Triclinic Al4S2Te3Se from first principles

Al4S2Te3Se was derived from Al2SSe2 (Imm2; itself a constructed crystal) by replacing 75% of the Se by Te in an ordered pattern.

The geometry is from r2SCAN (our DFT code, 500 eV cutoff). Single-point runs followed with G0W0@HSE06 (VASP). Values from PBEsol (our DFT code) follow a separate relaxation.

Computing times, on virtual CPUs of a shared AMD EPYC server
Method | k-points | One run
r2SCAN (our DFT code) | 5×5×4 | 2.6 min on 1 CPU
PBEsol (our DFT code) | 5×5×4 | 1.8 min on 1 CPU
MS2 (GPAW) | 5×5×4 | not given
SCAN+rVV10 (VASP) | 5×5×4 | not given
HSE06 (our DFT code) | 3×3×2 | 66 s on 1 CPU
G0W0@HSE06 (VASP) | 2×2×2 | not given
evGW@r2SCAN (VASP) | 2×2×2 | not given
One run is the wall time to compute the 10-atom cell from scratch, at fixed geometry with those k-points, plus any analysis of its bands, orbitals and charges, which differs between methods.

The G0W0@HSE06 gap is rough, as its basis and k-mesh aren't fully converged. Spin-orbit coupling is left out of the properties listed below, though the crystal holds Te. The formation energy's elemental references include the S8 molecule.

The crystal is triclinic (P1). Its primitive cell in POSCAR format:
Al4S2Te3Se
1.0
-2.0329 5.9126 2.859
-2.0346 -5.9844 3.0046
4.0681 -0.0706 5.864
Al S Se Te
4 2 1 3
Direct
0.3351 0.6502 0.4899
0.8496 0.1457 0.0002
0.6568 0.3578 0.4917
0.1439 0.8401 0.0077
0.8851 0.8853 0.8965
0.3923 0.3996 0.3852
0.0436 0.7081 0.3755
0.5462 0.2329 0.8899
0.7285 0.0444 0.3935
0.2328 0.5498 0.8839

Method | Band gap (eV) | Formation energy (eV/atom) | Volume per atom (Å³) | Mean static permittivity
r2SCAN | 2.79 | −0.834 | 28.37 | 8.3
G0W0@HSE06 | 3.69 | n/a | n/a | n/a
PBEsol | 2.15 | −0.645 | 27.28 | 9.6

In r2SCAN the gap is nearly direct in this ordered cell; the valence edge is mainly S p and Te p. evGW@r2SCAN tends to overestimate gaps. The self-consistent evGW@r2SCAN in the program VASP gives a band gap of 3.87 eV.

At 0 K, r2SCAN finds no imaginary vibration at the zone centre. Its r2SCAN energy of mixing from Al2SSe2 and Al2STe2 in the Imm2 structure is +10 meV/atom.